Relaxed structures from a DFT study of the step N-H* + SiH2I2 → N-SiH2I* + HI on β-Si3N4(0001) with 6.0 NH2 and 6.0 NH per nm²

They can include metastable forms, forms that only their symmetry keeps from distorting, and reference structures, such as a clean host or a free molecule. Many lattices were held, and may come from another functional. Learned potentials proposed many of the starting structures, and made any amorphous part.

A slab (46 H, 1 I, 69 N and 46 Si atoms), relaxed in r2SCAN+rVV10 with the first 60 atoms held:
162
Lattice="13.1581 0 0 -6.5791 11.3953 0 0 0 21" pbc="T T F"
H 10.907 0.976 4.75
H 6.859 1.361 4.75
H 1.971 1.461 4.75
H 4.328 4.775 4.75
H 0.28 5.159 4.75
H 8.55 5.26 4.75
H -2.251 8.573 4.75
H 6.859 8.958 4.75
H 1.971 9.058 4.75
H 4.546 1.866 5.11
H -0.657 2.727 5.11
H 9.269 3.005 5.109
H -2.033 5.664 5.11
H 5.922 6.525 5.11
H 2.689 6.803 5.109
H 4.546 9.463 5.11
H -0.657 10.323 5.11
H -3.89 10.602 5.109
N 8.772 0 5.947
Si 10.487 0.212 5.947
Si 7.731 1.379 5.947
Si 1.52 2.207 5.947
N -0.203 2.392 5.947
N 4.609 2.426 5.947
N 8.752 2.779 5.947
N 2.193 3.798 5.947
Si 3.908 4.011 5.947
Si 1.152 5.177 5.947
Si 8.099 6.006 5.947
N -1.97 6.225 5.947
N 6.376 6.191 5.947
N 2.173 6.577 5.947
N -4.386 7.597 5.947
Si -2.672 7.809 5.947
Si 7.731 8.975 5.947
Si 1.52 9.804 5.947
N -0.203 9.989 5.947
N 4.609 10.023 5.947
N -4.406 10.375 5.947
N 4.386 0 7.399
N 10.985 1.02 7.399
N 1.97 1.372 7.399
N 6.783 1.406 7.399
Si 5.059 1.591 7.399
Si -1.152 2.42 7.399
Si 9.251 3.586 7.399
N -2.193 3.799 7.399
N 4.406 4.818 7.399
N 0.203 5.205 7.399
N 8.549 5.171 7.399
Si -1.52 5.389 7.399
Si 5.427 6.218 7.399
Si 2.672 7.384 7.399
N 4.386 7.597 7.399
N -2.173 8.617 7.399
N 1.97 8.969 7.399
N 6.782 9.003 7.399
Si 5.059 9.188 7.399
Si -1.152 10.017 7.399
Si -3.908 11.183 7.399
N -0.22 2.391 8.844
N 4.618 2.414 8.843
N 8.761 2.791 8.844
N -1.961 6.212 8.844
N 6.361 6.189 8.843
N 2.183 6.59 8.844
N -0.219 9.988 8.843
N 4.616 10.009 8.846
N -4.4 10.39 8.843
Si 10.493 0.201 8.853
Si 7.738 1.391 8.853
Si 1.505 2.208 8.852
N 2.192 3.799 8.88
Si 3.914 3.998 8.851
Si 1.159 5.189 8.852
Si 8.087 6.006 8.851
N -4.385 7.597 8.879
Si -2.664 7.797 8.851
Si 7.739 8.987 8.852
Si 1.504 9.803 8.852
N 2.192 11.393 8.885
N 10.986 1.002 10.308
N 1.95 1.378 10.305
N 6.796 1.422 10.306
Si 5.076 1.587 10.304
Si -1.164 2.407 10.306
Si 9.248 3.602 10.305
N 4.412 4.801 10.305
N 0.218 5.227 10.308
N 8.532 5.174 10.304
Si -1.504 5.387 10.306
Si 5.421 6.204 10.305
Si 2.675 7.398 10.301
N -2.167 8.6 10.304
N 1.944 8.966 10.312
N 6.797 9.016 10.306
Si 5.079 9.185 10.307
Si -1.17 10.01 10.3
Si -3.916 11.201 10.304
N 4.381 0.003 10.391
N -2.191 3.799 10.396
N 4.391 7.597 10.399
N -0.156 2.426 11.684
N 4.563 2.449 11.686
N 8.757 2.724 11.685
N 6.425 6.217 11.686
N -2.016 6.253 11.686
N 2.204 6.511 11.693
N -0.165 10.043 11.678
N 4.557 10.053 11.684
N -4.407 10.325 11.685
Si 10.476 0.233 11.778
Si 7.72 1.37 11.774
Si 1.537 2.209 11.77
Si 3.901 4.019 11.766
Si 1.146 5.157 11.769
Si 8.12 6.006 11.769
Si -2.681 7.826 11.769
Si 7.726 8.961 11.77
Si 1.523 9.822 11.761
N 8.768 0.001 11.947
N 2.196 3.798 11.93
N -4.385 7.597 11.929
H 3.009 6.372 12.313
H 4.149 1.815 12.371
H 9.512 2.679 12.372
H -0.501 3.094 12.373
H -2.434 5.62 12.37
H 6.087 6.901 12.364
H 4.25 9.424 12.421
H -3.653 10.287 12.373
H -0.507 10.724 12.358
H 1.901 7.889 12.945
N 10.917 1.143 13.173
N 6.718 1.309 13.175
N 2.097 1.379 13.176
N 4.335 4.935 13.165
N 0.147 5.105 13.174
N 8.683 5.176 13.173
N -2.237 8.731 13.17
N 1.942 8.893 13.166
N 6.73 8.883 13.174
H 1.779 0.43 13.318
H 11.901 1.343 13.291
H 6.055 2.058 13.315
H 8.377 4.224 13.315
H 5.313 5.152 13.301
H -0.523 5.851 13.3
H -1.257 8.943 13.299
H 6.091 9.639 13.375
H 10.522 0.787 14.035
H 7.2 1.069 14.031
H 2.04 1.917 14.031
H 3.898 4.633 14.025
H 0.638 4.901 14.034
H 8.64 5.711 14.03
H -2.667 8.422 14.032
H 7.194 8.575 14.018
Si 1.877 9.296 14.8
H 1.163 10.568 15.045
H 1.294 8.197 15.602
I 4.1 9.664 15.871

A slab (46 H, 1 I, 69 N and 46 Si atoms), relaxed in rev-vdW-DF2 with the first 60 atoms held:
162
Lattice="13.1581 0 0 -6.5791 11.3953 0 0 0 21" pbc="T T F"
H 10.907 0.976 4.75
H 6.859 1.361 4.75
H 1.971 1.461 4.75
H 4.328 4.775 4.75
H 0.28 5.159 4.75
H 8.55 5.26 4.75
H -2.251 8.573 4.75
H 6.859 8.958 4.75
H 1.971 9.058 4.75
H 4.546 1.866 5.11
H -0.657 2.727 5.11
H 9.269 3.005 5.109
H -2.033 5.664 5.11
H 5.922 6.525 5.11
H 2.689 6.803 5.109
H 4.546 9.463 5.11
H -0.657 10.323 5.11
H -3.89 10.602 5.109
N 8.772 0 5.947
Si 10.487 0.212 5.947
Si 7.731 1.379 5.947
Si 1.52 2.207 5.947
N -0.203 2.392 5.947
N 4.609 2.426 5.947
N 8.752 2.779 5.947
N 2.193 3.798 5.947
Si 3.908 4.011 5.947
Si 1.152 5.177 5.947
Si 8.099 6.006 5.947
N -1.97 6.225 5.947
N 6.376 6.191 5.947
N 2.173 6.577 5.947
N -4.386 7.597 5.947
Si -2.672 7.809 5.947
Si 7.731 8.975 5.947
Si 1.52 9.804 5.947
N -0.203 9.989 5.947
N 4.609 10.023 5.947
N -4.406 10.375 5.947
N 4.386 0 7.399
N 10.985 1.02 7.399
N 1.97 1.372 7.399
N 6.783 1.406 7.399
Si 5.059 1.591 7.399
Si -1.152 2.42 7.399
Si 9.251 3.586 7.399
N -2.193 3.799 7.399
N 4.406 4.818 7.399
N 0.203 5.205 7.399
N 8.549 5.171 7.399
Si -1.52 5.389 7.399
Si 5.427 6.218 7.399
Si 2.672 7.384 7.399
N 4.386 7.597 7.399
N -2.173 8.617 7.399
N 1.97 8.969 7.399
N 6.782 9.003 7.399
Si 5.059 9.188 7.399
Si -1.152 10.017 7.399
Si -3.908 11.183 7.399
Si 10.495 0.207 8.87
Si 7.731 1.39 8.869
Si 1.509 2.203 8.868
N -0.22 2.393 8.857
N 4.616 2.413 8.856
N 8.763 2.79 8.856
N 2.192 3.799 8.899
Si 3.917 4.005 8.867
Si 1.152 5.188 8.868
Si 8.091 6.001 8.868
N -1.962 6.212 8.857
N 6.362 6.191 8.855
N 2.184 6.589 8.857
N -4.385 7.597 8.898
Si -2.662 7.804 8.868
Si 7.732 8.986 8.868
Si 1.508 9.797 8.869
N -0.219 9.99 8.856
N 4.614 10.008 8.858
N -4.399 10.389 8.856
N 2.192 11.393 8.905
N 10.993 0.999 10.338
N 1.945 1.375 10.335
N 6.795 1.429 10.336
Si 5.07 1.594 10.33
Si -1.155 2.41 10.332
Si 9.246 3.593 10.332
N 4.417 4.799 10.334
N 0.217 5.233 10.338
N 8.528 5.171 10.334
Si -1.511 5.394 10.333
Si 5.43 6.207 10.331
Si 2.672 7.389 10.328
N -2.162 8.599 10.334
N 1.939 8.962 10.343
N 6.795 9.023 10.335
Si 5.071 9.192 10.332
Si -1.161 10.013 10.327
Si -3.918 11.192 10.331
N 4.381 0.003 10.413
N -2.191 3.8 10.418
N 4.39 7.597 10.421
N -0.161 2.432 11.732
N 4.563 2.442 11.735
N 8.764 2.728 11.735
N -2.017 6.247 11.735
N 6.419 6.22 11.735
N 2.211 6.513 11.743
N -0.171 10.047 11.727
N 4.554 10.046 11.732
N -4.402 10.328 11.734
Si 10.481 0.239 11.823
Si 7.713 1.374 11.82
Si 1.539 2.201 11.815
Si 3.907 4.024 11.81
Si 1.138 5.159 11.815
Si 8.122 5.999 11.814
Si -2.676 7.832 11.813
Si 7.717 8.964 11.815
Si 1.525 9.816 11.806
N 8.769 0.003 11.997
N 2.196 3.798 11.979
N -4.386 7.598 11.978
H 4.121 1.8 12.411
H 9.54 2.662 12.414
H -0.499 3.131 12.411
H -2.463 5.605 12.41
H 3.033 6.358 12.356
H 6.088 6.935 12.403
H -3.626 10.269 12.412
H -0.506 10.759 12.396
H 4.208 9.401 12.452
H 1.924 7.869 12.991
N 10.919 1.163 13.227
N 6.699 1.296 13.228
N 2.116 1.369 13.229
N 4.334 4.957 13.217
N 0.129 5.092 13.227
N 8.703 5.168 13.226
N -2.24 8.754 13.222
N 1.957 8.884 13.219
N 6.709 8.869 13.226
H 11.91 1.383 13.33
H 5.319 5.189 13.348
H -0.558 5.836 13.348
H -1.253 8.982 13.344
H 1.807 0.406 13.366
H 6.023 2.046 13.367
H 8.406 4.202 13.364
H 6.054 9.624 13.424
H 10.542 0.783 14.099
H 7.189 1.055 14.091
H 2.045 1.912 14.091
H 3.898 4.642 14.085
H 0.631 4.897 14.095
H 8.645 5.709 14.09
H -2.664 8.429 14.092
H 7.191 8.573 14.076
Si 1.871 9.288 14.865
H 1.128 10.557 15.105
H 1.297 8.165 15.661
I 4.095 9.699 15.962

A slab (46 H, 1 I, 69 N and 46 Si atoms), relaxed in PBEsol with the first 60 atoms held:
162
Lattice="13.1581 0 0 -6.5791 11.3953 0 0 0 21" pbc="T T F"
H 10.907 0.976 4.75
H 6.859 1.361 4.75
H 1.971 1.461 4.75
H 4.328 4.775 4.75
H 0.28 5.159 4.75
H 8.55 5.26 4.75
H -2.251 8.573 4.75
H 6.859 8.958 4.75
H 1.971 9.058 4.75
H 4.546 1.866 5.11
H -0.657 2.727 5.11
H 9.269 3.005 5.109
H -2.033 5.664 5.11
H 5.922 6.525 5.11
H 2.689 6.803 5.109
H 4.546 9.463 5.11
H -0.657 10.323 5.11
H -3.89 10.602 5.109
N 8.772 0 5.947
Si 10.487 0.212 5.947
Si 7.731 1.379 5.947
Si 1.52 2.207 5.947
N -0.203 2.392 5.947
N 4.609 2.426 5.947
N 8.752 2.779 5.947
N 2.193 3.798 5.947
Si 3.908 4.011 5.947
Si 1.152 5.177 5.947
Si 8.099 6.006 5.947
N -1.97 6.225 5.947
N 6.376 6.191 5.947
N 2.173 6.577 5.947
N -4.386 7.597 5.947
Si -2.672 7.809 5.947
Si 7.731 8.975 5.947
Si 1.52 9.804 5.947
N -0.203 9.989 5.947
N 4.609 10.023 5.947
N -4.406 10.375 5.947
N 4.386 0 7.399
N 10.985 1.02 7.399
N 1.97 1.372 7.399
N 6.783 1.406 7.399
Si 5.059 1.591 7.399
Si -1.152 2.42 7.399
Si 9.251 3.586 7.399
N -2.193 3.799 7.399
N 4.406 4.818 7.399
N 0.203 5.205 7.399
N 8.549 5.171 7.399
Si -1.52 5.389 7.399
Si 5.427 6.218 7.399
Si 2.672 7.384 7.399
N 4.386 7.597 7.399
N -2.173 8.617 7.399
N 1.97 8.969 7.399
N 6.782 9.003 7.399
Si 5.059 9.188 7.399
Si -1.152 10.017 7.399
Si -3.908 11.183 7.399
N 6.365 6.195 8.849
N -0.216 9.993 8.849
N -4.398 10.385 8.85
Si 10.494 0.208 8.863
Si 7.731 1.389 8.862
Si 1.511 2.204 8.861
N -0.216 2.397 8.85
N 4.613 2.415 8.85
N 8.764 2.786 8.85
N 2.192 3.799 8.898
Si 3.915 4.006 8.86
Si 1.151 5.187 8.861
Si 8.092 6.001 8.861
N -1.966 6.212 8.85
N 2.185 6.584 8.851
N -4.385 7.597 8.898
Si -2.663 7.804 8.861
Si 7.732 8.985 8.861
Si 1.51 9.799 8.862
N 4.61 10.01 8.851
N 2.192 11.393 8.903
N 11.004 1.002 10.323
N 1.945 1.367 10.32
N 6.788 1.433 10.321
Si 5.062 1.595 10.322
Si -1.151 2.417 10.323
Si 9.248 3.585 10.324
N 4.424 4.804 10.318
N 0.21 5.241 10.323
N 8.525 5.161 10.319
Si -1.518 5.395 10.324
Si 5.433 6.214 10.322
Si 2.675 7.383 10.319
N -2.154 8.602 10.319
N 1.94 8.954 10.326
N 6.788 9.028 10.319
Si 5.065 9.192 10.32
Si -1.157 10.018 10.318
Si -3.915 11.186 10.322
N 4.381 0.004 10.406
N -2.192 3.8 10.41
N 4.39 7.597 10.412
N 4.544 2.44 11.725
N -0.154 2.452 11.722
N 8.776 2.711 11.725
N -2.039 6.242 11.725
N 6.423 6.241 11.724
N 2.215 6.514 11.739
N 4.539 10.042 11.718
N -0.165 10.06 11.717
N -4.389 10.315 11.725
Si 10.477 0.24 11.797
Si 7.714 1.364 11.794
Si 1.544 2.209 11.788
Si 3.902 4.029 11.785
Si 1.138 5.161 11.791
Si 8.125 6.003 11.788
Si -2.683 7.834 11.788
Si 7.715 8.96 11.79
Si 1.53 9.814 11.781
N 2.196 3.804 11.96
N -4.388 7.598 11.961
N 2.19 11.394 11.976
H 3.055 6.301 12.324
H -0.447 10.841 12.344
H 4.015 1.808 12.36
H 9.585 2.568 12.364
H -0.441 3.224 12.357
H -2.573 5.609 12.356
H 6.142 7.023 12.351
H 4.104 9.398 12.395
H -3.577 10.172 12.359
H 1.976 7.852 12.914
H 1.915 0.357 13.203
N 10.92 1.198 13.164
N 6.668 1.265 13.165
N 2.153 1.353 13.163
H 11.901 1.498 13.17
H 5.928 1.97 13.229
H 8.504 4.148 13.204
N 4.336 5 13.152
N 0.092 5.076 13.163
N 8.734 5.145 13.161
H 5.315 5.301 13.189
H -0.662 5.771 13.188
N -2.241 8.795 13.158
N 6.678 8.85 13.17
N 1.993 8.871 13.169
H -1.264 9.103 13.187
H 5.967 9.574 13.297
H 7.146 8.627 14.05
H 10.641 0.8 14.066
H 7.125 1.078 14.058
H 2.025 1.821 14.061
H 3.985 4.679 14.054
H 0.552 4.961 14.066
H 8.623 5.614 14.061
H -2.579 8.462 14.061
Si 1.875 9.288 14.807
H 1.043 10.51 15.027
H 1.379 8.141 15.625
I 4.038 9.872 15.905
